Relaxed structures from a DFT study of a neutral B atom on Ga's site in H-covered GaN(0001)

They can include metastable forms and reference structures, such as a clean host or a free molecule. Learned potentials proposed many of the starting structures, and made any amorphous part.

A slab (B4F9Ga59H18N60), relaxed in r2SCAN+rVV10 with the first 45 atoms held:
150
Lattice="11.0051 0 0 -5.5026 9.5307 0 0 0 27.5" pbc="T T F"
F 0.544 0.077 6
F 2.546 1.078 6
F 7.915 2.021 6
F 6.047 3.254 6
F 8.049 4.255 6
F 2.412 5.198 6
F 0.545 6.431 6
F 2.546 7.432 6
F -3.091 8.375 6
B 1.834 0 6.457
B 7.337 3.177 6.457
B 1.834 6.354 6.457
H 7.337 0 6.987
H -0.917 1.588 6.987
H 4.586 1.588 6.987
H 1.834 3.177 6.987
H -0.917 4.765 6.987
H 4.585 4.765 6.987
H -3.668 6.354 6.987
H -0.917 7.942 6.987
H 4.585 7.942 6.987
N 1.834 0 7.997
N 7.337 0 7.997
N -0.917 1.588 7.997
N 4.586 1.588 7.997
N 1.834 3.177 7.997
N 7.337 3.177 7.997
N -0.917 4.765 7.997
N 4.585 4.765 7.997
N -3.668 6.354 7.997
N 1.834 6.354 7.997
N -0.917 7.942 7.997
N 4.585 7.942 7.997
Ga 3.668 0 8.635
Ga 9.171 0 8.635
Ga 0.917 1.588 8.635
Ga 6.42 1.588 8.635
Ga -1.834 3.177 8.635
Ga 3.668 3.177 8.635
Ga 0.917 4.765 8.635
Ga 6.42 4.765 8.635
Ga -1.834 6.354 8.635
Ga 3.668 6.354 8.635
Ga -4.585 7.942 8.635
Ga 0.917 7.942 8.635
N 9.172 0 10.571
N 0.911 1.59 10.577
N 6.42 1.583 10.577
N -1.826 3.177 10.579
N 3.669 3.177 10.568
N 0.911 4.763 10.577
N 6.419 4.771 10.577
N -1.833 6.354 10.571
N 3.674 6.357 10.576
N 0.913 7.948 10.58
N 6.416 7.936 10.58
N -1.829 9.528 10.576
Ga 1.835 -0.001 11.216
Ga 7.337 -0.001 11.231
Ga -0.919 1.59 11.235
Ga 4.588 1.582 11.221
Ga 1.828 3.177 11.216
Ga 7.339 3.177 11.216
Ga -0.918 4.764 11.235
Ga 4.588 4.772 11.221
Ga -3.668 6.354 11.231
Ga 1.835 6.355 11.216
Ga -0.917 7.943 11.234
Ga 4.585 7.941 11.234
N 1.828 3.177 13.149
N 1.836 -0.001 13.166
N 7.34 -0.001 13.171
N 4.588 1.58 13.157
N 10.084 1.588 13.179
N 7.34 3.177 13.166
N -0.921 4.765 13.179
N 4.588 4.774 13.157
N -3.665 6.354 13.171
N 1.836 6.354 13.166
N -0.92 7.942 13.177
N 4.583 7.942 13.177
Ga 3.667 0.002 13.825
Ga 9.168 -0.001 13.829
Ga 0.92 1.592 13.81
Ga 6.421 1.588 13.811
Ga 3.666 3.177 13.764
Ga 9.169 3.177 13.833
Ga 0.92 4.762 13.81
Ga 6.421 4.766 13.811
Ga -1.837 6.355 13.829
Ga 3.667 6.352 13.825
Ga -4.584 7.94 13.816
Ga 0.918 7.944 13.816
N 3.664 3.177 15.673
N 3.667 0.009 15.784
N 0.926 1.599 15.75
N 6.417 1.588 15.752
N -1.833 3.177 15.793
N 0.926 4.755 15.75
N 6.417 4.766 15.752
N 3.667 6.345 15.784
N -1.838 6.356 15.772
N 6.419 7.934 15.756
N 0.916 7.95 15.757
N 3.665 9.529 15.772
Ga -0.892 1.566 16.407
Ga 4.583 1.644 16.372
Ga 1.874 3.177 16.419
Ga 7.31 3.177 16.403
Ga 4.583 4.71 16.372
Ga -0.892 4.788 16.407
Ga 1.802 6.355 16.396
Ga -0.908 7.933 16.412
Ga 4.595 7.952 16.412
Ga -3.7 9.529 16.396
Ga 7.329 0.007 16.451
Ga 7.329 6.347 16.451
N 4.47 1.811 18.329
N 2.086 3.177 18.329
N 4.47 4.543 18.329
N 7.304 0.04 18.364
N -0.854 1.58 18.368
N 7.322 3.177 18.366
N -0.854 4.774 18.368
N 7.304 6.314 18.364
N 1.804 6.359 18.351
N 4.577 7.901 18.373
N -0.925 7.984 18.373
N -3.698 9.525 18.351
Ga 3.662 0.1 18.625
Ga -1.818 3.177 18.645
Ga 3.662 6.254 18.625
B 3.628 3.177 18.827
Ga 1.027 1.647 19.098
Ga 6.349 1.622 19.1
Ga 1.027 4.706 19.098
Ga 6.349 4.732 19.1
Ga -1.86 6.355 19.106
Ga 6.428 7.91 19.117
Ga 0.925 7.975 19.117
Ga 3.642 9.529 19.106
H 3.656 3.177 20.038
H 6.277 1.594 20.645
H 1.007 1.667 20.645
H 1.007 4.686 20.644
H 6.277 4.759 20.645
H 9.178 0.008 20.653
H -1.828 6.346 20.653
H 0.924 7.924 20.663
H -4.578 7.96 20.663

A slab (B4F9Ga59H18N60), relaxed in r2SCAN+rVV10 with the first 45 atoms held:
150
Lattice="11.0051 0 0 -5.5026 9.5307 0 0 0 27.5" pbc="T T F"
F 0.544 0.077 6
F 2.546 1.078 6
F 7.915 2.021 6
F 6.047 3.254 6
F 8.049 4.255 6
F 2.412 5.198 6
F 0.545 6.431 6
F 2.546 7.432 6
F -3.091 8.375 6
B 1.834 0 6.457
B 7.337 3.177 6.457
B 1.834 6.354 6.457
H 7.337 0 6.987
H -0.917 1.588 6.987
H 4.586 1.588 6.987
H 1.834 3.177 6.987
H -0.917 4.765 6.987
H 4.585 4.765 6.987
H -3.668 6.354 6.987
H -0.917 7.942 6.987
H 4.585 7.942 6.987
N 1.834 0 7.997
N 7.337 0 7.997
N -0.917 1.588 7.997
N 4.586 1.588 7.997
N 1.834 3.177 7.997
N 7.337 3.177 7.997
N -0.917 4.765 7.997
N 4.585 4.765 7.997
N -3.668 6.354 7.997
N 1.834 6.354 7.997
N -0.917 7.942 7.997
N 4.585 7.942 7.997
Ga 3.668 0 8.635
Ga 9.171 0 8.635
Ga 0.917 1.588 8.635
Ga 6.42 1.588 8.635
Ga -1.834 3.177 8.635
Ga 3.668 3.177 8.635
Ga 0.917 4.765 8.635
Ga 6.42 4.765 8.635
Ga -1.834 6.354 8.635
Ga 3.668 6.354 8.635
Ga -4.585 7.942 8.635
Ga 0.917 7.942 8.635
N 3.675 0 10.575
N 9.173 0 10.573
N 0.911 1.597 10.576
N 6.421 1.584 10.576
N -1.828 3.177 10.579
N 3.667 3.181 10.568
N 0.913 4.761 10.581
N 6.415 4.769 10.581
N -1.835 6.35 10.568
N 3.675 6.354 10.579
N 0.918 7.947 10.576
N 6.414 7.934 10.576
Ga 1.829 0 11.201
Ga 7.336 0 11.23
Ga -0.918 1.592 11.235
Ga 4.589 1.592 11.218
Ga 1.832 3.177 11.23
Ga 7.339 3.177 11.219
Ga -0.918 4.762 11.236
Ga 4.585 4.769 11.236
Ga 1.837 6.354 11.219
Ga 7.335 6.353 11.23
Ga -0.914 7.939 11.218
Ga 4.585 7.939 11.236
N 1.826 0 13.142
N 7.337 0 13.17
N -0.918 1.591 13.18
N 4.589 1.597 13.151
N 1.836 3.176 13.17
N 7.34 3.175 13.171
N -0.921 4.764 13.18
N 4.582 4.767 13.18
N -3.667 6.355 13.17
N 1.838 6.355 13.171
N -0.914 7.934 13.151
N 4.584 7.94 13.18
Ga 3.666 0 13.759
Ga 9.169 0 13.819
Ga 0.923 1.585 13.814
Ga 6.416 1.587 13.814
Ga 3.668 3.172 13.819
Ga 9.169 3.177 13.837
Ga 0.919 4.765 13.814
Ga 6.422 4.766 13.814
Ga -1.835 6.359 13.819
Ga 3.667 6.354 13.837
Ga -4.58 7.946 13.814
Ga 0.914 7.944 13.814
N 3.668 0 15.67
N 9.168 0 15.756
N 0.932 1.58 15.758
N 6.406 1.58 15.758
N -1.835 3.177 15.801
N 3.668 3.16 15.761
N 0.919 4.764 15.753
N 6.421 4.767 15.753
N -1.835 6.37 15.761
N 3.668 6.354 15.801
N -4.571 7.95 15.758
N 0.903 7.951 15.758
Ga 1.87 0 16.385
Ga 7.338 0 16.437
Ga -0.891 1.56 16.405
Ga 4.568 1.557 16.384
Ga 1.833 3.178 16.437
Ga 7.299 3.169 16.405
Ga 4.598 4.729 16.405
Ga -0.905 4.802 16.405
Ga 1.796 6.362 16.405
Ga 7.336 6.353 16.437
Ga -0.935 7.974 16.384
Ga 4.612 7.971 16.405
N 2.146 0 18.34
N 7.351 0 18.346
N 4.43 1.319 18.339
N 1.826 3.19 18.346
N 7.329 6.341 18.346
N -1.073 8.212 18.339
B 3.669 0 18.443
N -0.856 1.563 18.364
N 7.284 3.137 18.365
N 4.577 4.7 18.365
N -0.926 4.831 18.365
N 1.782 6.394 18.365
N 4.647 7.967 18.365
Ga -1.834 3.177 18.631
Ga 3.668 6.354 18.631
Ga 9.163 0 19.115
Ga 6.344 1.495 19.084
Ga 1.035 1.569 19.084
Ga 3.626 3.065 19.084
Ga 0.921 4.759 19.116
Ga 6.423 4.772 19.116
Ga -1.877 6.466 19.084
Ga -4.467 7.961 19.084
Ga 0.841 8.035 19.084
H 0.992 1.468 20.624
H 6.278 1.584 20.624
H 3.735 3.052 20.623
H -1.768 6.479 20.623
H 0.775 7.947 20.624
H -4.511 8.063 20.624
H 9.158 0 20.663
H 0.923 4.755 20.663
H 6.426 4.776 20.663

A slab (B4F9Ga59H18N60), relaxed in r2SCAN+rVV10 with the first 45 atoms held:
150
Lattice="11.0051 0 0 -5.5026 9.5307 0 0 0 27.5" pbc="T T F"
F 0.544 0.077 6
F 2.546 1.078 6
F 7.915 2.021 6
F 6.047 3.254 6
F 8.049 4.255 6
F 2.412 5.198 6
F 0.545 6.431 6
F 2.546 7.432 6
F -3.091 8.375 6
B 1.834 0 6.457
B 7.337 3.177 6.457
B 1.834 6.354 6.457
H 7.337 0 6.987
H -0.917 1.588 6.987
H 4.586 1.588 6.987
H 1.834 3.177 6.987
H -0.917 4.765 6.987
H 4.585 4.765 6.987
H -3.668 6.354 6.987
H -0.917 7.942 6.987
H 4.585 7.942 6.987
N 1.834 0 7.997
N 7.337 0 7.997
N -0.917 1.588 7.997
N 4.586 1.588 7.997
N 1.834 3.177 7.997
N 7.337 3.177 7.997
N -0.917 4.765 7.997
N 4.585 4.765 7.997
N -3.668 6.354 7.997
N 1.834 6.354 7.997
N -0.917 7.942 7.997
N 4.585 7.942 7.997
Ga 3.668 0 8.635
Ga 9.171 0 8.635
Ga 0.917 1.588 8.635
Ga 6.42 1.588 8.635
Ga -1.834 3.177 8.635
Ga 3.668 3.177 8.635
Ga 0.917 4.765 8.635
Ga 6.42 4.765 8.635
Ga -1.834 6.354 8.635
Ga 3.668 6.354 8.635
Ga -4.585 7.942 8.635
Ga 0.917 7.942 8.635
N 0.916 1.594 10.582
N 6.418 1.584 10.571
N -1.831 3.178 10.579
N 3.669 3.179 10.563
N 0.914 4.757 10.58
N 6.414 4.768 10.582
N -1.832 6.356 10.572
N 3.678 6.351 10.579
N 0.912 7.949 10.582
N 6.417 7.939 10.58
N -1.829 9.529 10.569
N 3.666 9.53 10.572
Ga 1.842 0 11.219
Ga 7.331 0.007 11.232
Ga -0.918 1.592 11.226
Ga 4.585 1.585 11.207
Ga 1.841 3.176 11.232
Ga 7.333 3.172 11.222
Ga -0.917 4.763 11.232
Ga 4.583 4.761 11.238
Ga 1.837 6.353 11.209
Ga 7.335 6.353 11.224
Ga 4.586 7.939 11.232
Ga -0.92 7.951 11.236
N 4.582 1.584 13.123
N 1.855 0.003 13.172
N 7.325 0.017 13.174
N 10.083 1.592 13.165
N 1.857 3.174 13.174
N 7.326 3.163 13.176
N 4.579 4.748 13.185
N -0.92 4.764 13.176
N -3.666 6.354 13.161
N 1.841 6.352 13.156
N 4.584 7.94 13.176
N -0.925 7.96 13.181
Ga 9.16 0.004 13.806
Ga 0.917 1.591 13.792
Ga 6.371 1.589 13.838
Ga 3.693 3.133 13.842
Ga 9.158 3.175 13.823
Ga 0.927 4.759 13.801
Ga 6.423 4.768 13.806
Ga 3.67 6.343 13.824
Ga -1.835 6.363 13.809
Ga -4.576 7.947 13.804
Ga 0.923 7.941 13.792
Ga 3.69 0.04 13.851
N 9.127 0.01 15.739
N 0.903 1.598 15.722
N 0.948 4.732 15.736
N 6.43 4.783 15.739
N -1.824 6.394 15.745
N 0.933 7.934 15.722
N -4.555 7.971 15.742
N 3.792 0.214 15.828
N 6.163 1.591 15.791
N 3.799 2.955 15.794
N 9.126 3.171 15.781
N 3.686 6.312 15.781
B 4.605 1.621 16.344
Ga 7.269 0.023 16.407
Ga 1.845 0.052 16.366
Ga 10.09 1.565 16.381
Ga 1.889 3.13 16.406
Ga 7.235 3.152 16.383
Ga 4.616 4.665 16.382
Ga -0.898 4.794 16.379
Ga 1.813 6.343 16.382
Ga -3.661 6.366 16.434
Ga -0.877 7.978 16.366
Ga 4.602 7.973 16.379
N 4.616 1.64 17.938
N 1.828 0.023 18.323
N 7.337 0.004 18.307
N -0.903 1.576 18.333
N 1.838 3.178 18.307
N 7.308 3.182 18.336
N 4.605 4.742 18.336
N -0.9 4.796 18.334
N -3.663 6.364 18.342
N 1.817 6.359 18.333
N -0.893 7.948 18.323
N 4.605 7.972 18.334
Ga 3.703 0.059 18.456
Ga -1.837 3.186 18.597
Ga 3.678 6.355 18.597
Ga 6.359 1.565 18.945
Ga 3.679 3.112 18.944
Ga 9.138 0.012 19.077
Ga 0.936 1.621 19.087
Ga 0.945 4.743 19.078
Ga 6.437 4.794 19.1
Ga -1.846 6.381 19.086
Ga -4.555 7.945 19.087
Ga 0.936 7.974 19.087
H 6.077 1.517 20.465
H 3.779 2.844 20.464
H 9.142 0.016 20.625
H 0.906 1.602 20.631
H 0.946 4.748 20.626
H 6.42 4.765 20.647
H -1.8 6.378 20.631
H 0.935 7.939 20.631
H -4.581 7.984 20.632

A slab (B4F9Ga59H18N60), relaxed in r2SCAN+rVV10 with the first 45 atoms held:
150
Lattice="11.0051 0 0 -5.5026 9.5307 0 0 0 27.5" pbc="T T F"
F 0.544 0.077 6
F 2.546 1.078 6
F 7.915 2.021 6
F 6.047 3.254 6
F 8.049 4.255 6
F 2.412 5.198 6
F 0.545 6.431 6
F 2.546 7.432 6
F -3.091 8.375 6
B 1.834 0 6.457
B 7.337 3.177 6.457
B 1.834 6.354 6.457
H 7.337 0 6.987
H -0.917 1.588 6.987
H 4.586 1.588 6.987
H 1.834 3.177 6.987
H -0.917 4.765 6.987
H 4.585 4.765 6.987
H -3.668 6.354 6.987
H -0.917 7.942 6.987
H 4.585 7.942 6.987
N 1.834 0 7.997
N 7.337 0 7.997
N -0.917 1.588 7.997
N 4.586 1.588 7.997
N 1.834 3.177 7.997
N 7.337 3.177 7.997
N -0.917 4.765 7.997
N 4.585 4.765 7.997
N -3.668 6.354 7.997
N 1.834 6.354 7.997
N -0.917 7.942 7.997
N 4.585 7.942 7.997
Ga 3.668 0 8.635
Ga 9.171 0 8.635
Ga 0.917 1.588 8.635
Ga 6.42 1.588 8.635
Ga -1.834 3.177 8.635
Ga 3.668 3.177 8.635
Ga 0.917 4.765 8.635
Ga 6.42 4.765 8.635
Ga -1.834 6.354 8.635
Ga 3.668 6.354 8.635
Ga -4.585 7.942 8.635
Ga 0.917 7.942 8.635
N 3.673 0.003 10.581
N 9.172 0.003 10.572
N 0.912 1.591 10.571
N 6.413 1.583 10.58
N -1.825 3.177 10.581
N 3.671 3.177 10.563
N 0.912 4.762 10.571
N 6.412 4.771 10.58
N -1.833 6.351 10.572
N 3.673 6.351 10.581
N 0.915 7.945 10.58
N 6.418 7.94 10.58
Ga 1.832 0.007 11.22
Ga 7.335 0 11.227
Ga -0.91 1.592 11.237
Ga 4.581 1.592 11.237
Ga 1.833 3.177 11.201
Ga 7.338 3.177 11.21
Ga -0.91 4.762 11.237
Ga 4.581 4.762 11.237
Ga 1.832 6.347 11.22
Ga 7.335 6.354 11.227
Ga -0.917 7.944 11.226
Ga 4.586 7.94 11.226
N 1.835 3.177 13.115
N 1.831 0.018 13.174
N 7.338 0 13.167
N -0.9 1.594 13.183
N 4.571 1.602 13.183
N 7.337 3.177 13.156
N -0.9 4.76 13.183
N 4.571 4.752 13.183
N 1.831 6.335 13.174
N -3.667 6.354 13.167
N -0.918 7.942 13.165
N 4.584 7.943 13.165
Ga 9.175 0.006 13.809
Ga 0.944 1.632 13.836
Ga 6.413 1.591 13.804
Ga 3.616 3.177 13.841
Ga 9.165 3.177 13.814
Ga 0.944 4.722 13.836
Ga 6.413 4.763 13.804
Ga -1.83 6.348 13.809
Ga 3.668 6.357 13.814
Ga 0.921 7.934 13.804
Ga -4.582 7.95 13.804
Ga -1.834 9.527 13.814
N 9.195 0.033 15.743
N 6.38 1.593 15.74
N 6.379 4.761 15.74
N -1.811 6.321 15.743
N 0.934 7.905 15.74
N -4.569 7.98 15.74
N 1.044 1.808 15.794
N 3.415 3.177 15.796
N 9.155 3.177 15.764
N 1.044 4.546 15.794
N 3.676 6.367 15.764
N -1.827 9.517 15.764
Ga 7.336 0 16.423
Ga 1.82 0.073 16.365
Ga -0.847 1.614 16.364
Ga 4.529 1.636 16.364
B 1.835 3.176 16.384
Ga 7.293 3.177 16.385
Ga -0.847 4.74 16.364
Ga 4.529 4.717 16.364
Ga 1.82 6.28 16.364
Ga -3.669 6.354 16.423
Ga -0.895 7.904 16.385
Ga 4.608 7.98 16.385
N 1.834 3.177 17.952
N 1.815 0.004 18.312
N 7.336 0 18.332
N -0.904 1.574 18.312
N 4.591 1.607 18.312
N 7.308 3.177 18.343
N 4.591 4.747 18.312
N -0.904 4.779 18.312
N 1.815 6.349 18.312
N -3.669 6.354 18.332
N -0.903 7.918 18.343
N 4.6 7.967 18.343
Ga 9.167 3.177 18.605
Ga 3.67 6.357 18.605
Ga -1.832 9.527 18.605
Ga 0.963 1.669 18.938
Ga 3.575 3.177 18.937
Ga 0.964 4.685 18.937
Ga 9.153 0.013 19.082
Ga 6.417 1.566 19.083
Ga 6.417 4.787 19.083
Ga -1.852 6.34 19.082
Ga -4.565 7.933 19.083
Ga 0.938 7.951 19.083
H 1.047 1.813 20.473
H 3.409 3.176 20.472
H 1.047 4.54 20.473
H 9.189 0.04 20.629
H 6.375 1.584 20.63
H 6.375 4.77 20.63
H -1.817 6.313 20.629
H 0.943 7.906 20.63
H -4.559 7.978 20.63

A slab (B4F9Ga59H18N60), relaxed in r2SCAN+rVV10 with the first 45 atoms held:
150
Lattice="11.0051 0 0 -5.5026 9.5307 0 0 0 27.5" pbc="T T F"
F 0.544 0.077 6
F 2.546 1.078 6
F 7.915 2.021 6
F 6.047 3.254 6
F 8.049 4.255 6
F 2.412 5.198 6
F 0.545 6.431 6
F 2.546 7.432 6
F -3.091 8.375 6
B 1.834 0 6.457
B 7.337 3.177 6.457
B 1.834 6.354 6.457
H 7.337 0 6.987
H -0.917 1.588 6.987
H 4.586 1.588 6.987
H 1.834 3.177 6.987
H -0.917 4.765 6.987
H 4.585 4.765 6.987
H -3.668 6.354 6.987
H -0.917 7.942 6.987
H 4.585 7.942 6.987
N 1.834 0 7.997
N 7.337 0 7.997
N -0.917 1.588 7.997
N 4.586 1.588 7.997
N 1.834 3.177 7.997
N 7.337 3.177 7.997
N -0.917 4.765 7.997
N 4.585 4.765 7.997
N -3.668 6.354 7.997
N 1.834 6.354 7.997
N -0.917 7.942 7.997
N 4.585 7.942 7.997
Ga 3.668 0 8.635
Ga 9.171 0 8.635
Ga 0.917 1.588 8.635
Ga 6.42 1.588 8.635
Ga -1.834 3.177 8.635
Ga 3.668 3.177 8.635
Ga 0.917 4.765 8.635
Ga 6.42 4.765 8.635
Ga -1.834 6.354 8.635
Ga 3.668 6.354 8.635
Ga -4.585 7.942 8.635
Ga 0.917 7.942 8.635
N 3.67 3.177 10.539
N 3.681 0.021 10.586
N 9.172 0 10.57
N 0.928 1.609 10.587
N 6.395 1.588 10.587
N -1.826 3.177 10.571
N 0.928 4.745 10.587
N 6.395 4.765 10.587
N 3.681 6.333 10.586
N -1.833 6.354 10.57
N 0.912 7.948 10.572
N 6.415 7.936 10.572
Ga 1.835 -0.001 11.201
Ga 7.327 0.008 11.217
Ga -0.906 1.594 11.222
Ga 7.339 3.177 11.2
Ga -0.906 4.76 11.222
Ga 7.327 6.345 11.217
Ga 1.835 6.355 11.201
Ga 4.582 7.929 11.222
Ga -0.921 7.956 11.222
Ga 4.56 1.629 11.267
Ga 1.883 3.177 11.262
Ga 4.56 4.725 11.267
N 7.353 3.177 13.14
N 1.83 6.365 13.14
N -3.672 9.519 13.14
N 7.309 0.035 13.15
N -0.875 1.598 13.159
N 4.453 1.812 13.234
N 2.097 3.177 13.227
N 4.453 4.541 13.235
N -0.875 4.756 13.159
N 7.309 6.319 13.15
N 4.568 7.898 13.159
N -0.935 7.986 13.159
Ga 9.167 0 13.786
Ga 3.65 0.071 13.8
Ga 0.989 1.612 13.782
Ga 6.369 1.637 13.783
Ga -1.823 3.177 13.804
B 3.664 3.178 13.789
Ga 0.989 4.742 13.782
Ga 6.369 4.717 13.783
Ga 3.65 6.283 13.801
Ga -1.838 6.354 13.786
Ga 6.415 7.929 13.785
Ga 0.913 7.955 13.785
N 3.66 3.177 15.428
N 3.66 0.002 15.748
N 9.164 0.001 15.717
N 0.923 1.589 15.708
N 6.421 1.591 15.71
N 0.923 4.765 15.708
N 6.421 4.763 15.71
N -1.841 6.354 15.717
N 3.66 6.352 15.748
N 6.419 7.933 15.716
N 0.916 7.952 15.716
N -1.833 3.177 15.755
Ga 4.576 1.647 16.272
Ga 1.87 3.177 16.319
Ga 4.576 4.707 16.272
Ga 7.331 0.006 16.4
Ga -0.897 1.564 16.355
Ga 7.309 3.177 16.362
Ga -0.897 4.79 16.355
Ga 7.331 6.348 16.4
Ga 1.798 6.359 16.357
Ga -0.906 7.921 16.355
Ga 4.597 7.964 16.355
Ga -3.705 9.526 16.357
N 4.589 1.634 18.235
N 1.859 3.177 18.236
N 4.589 4.721 18.235
N 7.336 0.003 18.309
N -0.899 1.566 18.31
N 7.319 3.177 18.317
N -0.899 4.788 18.31
N 1.811 6.357 18.308
N 7.336 6.351 18.309
N -0.905 7.928 18.314
N 4.598 7.957 18.314
N -3.692 9.528 18.308
Ga 3.674 0.017 18.548
Ga 3.674 6.337 18.548
Ga -1.827 3.177 18.589
Ga 0.947 1.623 19.034
Ga 6.413 1.57 19.037
Ga 3.645 3.177 19.029
Ga 0.947 4.731 19.034
Ga 6.413 4.784 19.037
Ga -1.858 6.355 19.068
Ga -4.571 7.92 19.07
Ga 0.932 7.965 19.07
Ga 3.645 9.53 19.068
H 9.177 0.007 20.614
H 0.955 1.644 20.581
H 6.329 1.581 20.583
H 3.672 3.177 20.574
H 0.955 4.71 20.581
H 6.329 4.773 20.583
H -1.828 6.347 20.614
H 0.919 7.932 20.616
H -4.584 7.953 20.616

A slab (B4F9Ga59H18N60), relaxed in r2SCAN+rVV10 with the first 45 atoms held:
150
Lattice="11.0051 0 0 -5.5026 9.5307 0 0 0 27.5" pbc="T T F"
F 0.544 0.077 6
F 2.546 1.078 6
F 7.915 2.021 6
F 6.047 3.254 6
F 8.049 4.255 6
F 2.412 5.198 6
F 0.545 6.431 6
F 2.546 7.432 6
F -3.091 8.375 6
B 1.834 0 6.457
B 7.337 3.177 6.457
B 1.834 6.354 6.457
H 7.337 0 6.987
H -0.917 1.588 6.987
H 4.586 1.588 6.987
H 1.834 3.177 6.987
H -0.917 4.765 6.987
H 4.585 4.765 6.987
H -3.668 6.354 6.987
H -0.917 7.942 6.987
H 4.585 7.942 6.987
N 1.834 0 7.997
N 7.337 0 7.997
N -0.917 1.588 7.997
N 4.586 1.588 7.997
N 1.834 3.177 7.997
N 7.337 3.177 7.997
N -0.917 4.765 7.997
N 4.585 4.765 7.997
N -3.668 6.354 7.997
N 1.834 6.354 7.997
N -0.917 7.942 7.997
N 4.585 7.942 7.997
Ga 3.668 0 8.635
Ga 9.171 0 8.635
Ga 0.917 1.588 8.635
Ga 6.42 1.588 8.635
Ga -1.834 3.177 8.635
Ga 3.668 3.177 8.635
Ga 0.917 4.765 8.635
Ga 6.42 4.765 8.635
Ga -1.834 6.354 8.635
Ga 3.668 6.354 8.635
Ga -4.585 7.942 8.635
Ga 0.917 7.942 8.635
N 3.675 0 10.545
N 9.173 0 10.564
N 0.927 1.578 10.587
N 6.396 1.579 10.587
N -1.827 3.177 10.578
N 3.675 3.158 10.578
N 0.913 4.762 10.572
N 6.415 4.769 10.572
N -1.827 6.373 10.578
N 3.675 6.354 10.578
N -4.575 7.952 10.587
N 0.893 7.951 10.587
Ga 1.884 0 11.25
Ga 7.337 0 11.213
Ga -0.906 1.589 11.223
Ga 1.832 3.178 11.213
Ga 7.331 3.169 11.206
Ga -0.92 4.774 11.223
Ga 4.582 4.757 11.223
Ga 1.828 6.362 11.206
Ga 7.335 6.352 11.213
Ga 4.596 7.942 11.223
Ga 4.562 1.544 11.265
Ga -0.941 7.987 11.265
N 7.352 0 13.142
N 1.829 3.189 13.142
N 7.332 6.342 13.142
N 2.096 0 13.226
N 4.455 1.362 13.233
N -0.875 1.582 13.16
N 7.311 3.142 13.151
N 4.568 4.724 13.16
N -0.934 4.807 13.16
N 1.809 6.388 13.151
N 4.628 7.949 13.16
N -1.048 8.168 13.233
B 3.668 0 13.785
Ga 9.182 0 13.793
Ga 6.369 1.537 13.785
Ga 0.99 1.568 13.785
Ga 3.649 3.105 13.79
Ga 9.17 3.177 13.801
Ga 0.913 4.776 13.788
Ga 6.416 4.754 13.788
Ga -1.853 6.426 13.79
Ga 3.667 6.354 13.801
Ga -4.512 7.962 13.785
Ga 0.867 7.993 13.785
N 3.668 0 15.444
N 9.172 0 15.723
N 0.926 1.596 15.712
N 6.422 1.578 15.712
N 3.658 3.173 15.715
N 0.918 4.766 15.72
N 6.42 4.765 15.72
N -1.844 6.358 15.715
N -4.576 7.935 15.712
N 0.92 7.953 15.712
N -1.834 3.177 15.754
N 3.668 6.354 15.754
Ga 1.854 0 16.274
Ga 4.576 1.571 16.274
Ga -0.926 7.96 16.274
Ga 7.342 0 16.403
Ga -0.893 1.563 16.359
Ga 1.832 3.181 16.403
Ga 7.303 3.17 16.359
Ga 4.597 4.732 16.358
Ga -0.905 4.798 16.359
Ga 7.334 6.349 16.403
Ga 1.8 6.361 16.359
Ga 4.61 7.968 16.359
N 1.83 0 18.243
N 4.588 1.592 18.243
N -0.914 7.939 18.243
N 7.343 0 18.309
N -0.901 1.568 18.317
N 1.831 3.182 18.309
N 7.311 3.174 18.317
N 4.596 4.741 18.317
N -0.906 4.789 18.317
N 7.334 6.348 18.308
N 1.809 6.357 18.317
N 4.602 7.963 18.317
Ga 3.669 0 18.588
Ga -1.834 3.177 18.59
Ga 3.669 6.354 18.59
Ga 0.943 1.599 19.04
Ga 6.416 1.561 19.04
Ga 3.647 3.159 19.039
Ga -1.856 6.371 19.039
Ga -4.559 7.932 19.04
Ga 0.913 7.97 19.04
Ga 9.148 0 19.073
Ga 0.929 4.745 19.073
Ga 6.431 4.785 19.074
H 9.169 0 20.62
H 0.962 1.524 20.586
H 6.341 1.582 20.585
H 3.703 3.106 20.585
H 0.918 4.764 20.621
H 6.421 4.767 20.621
H -1.8 6.425 20.585
H 0.839 7.948 20.585
H -4.541 8.007 20.585
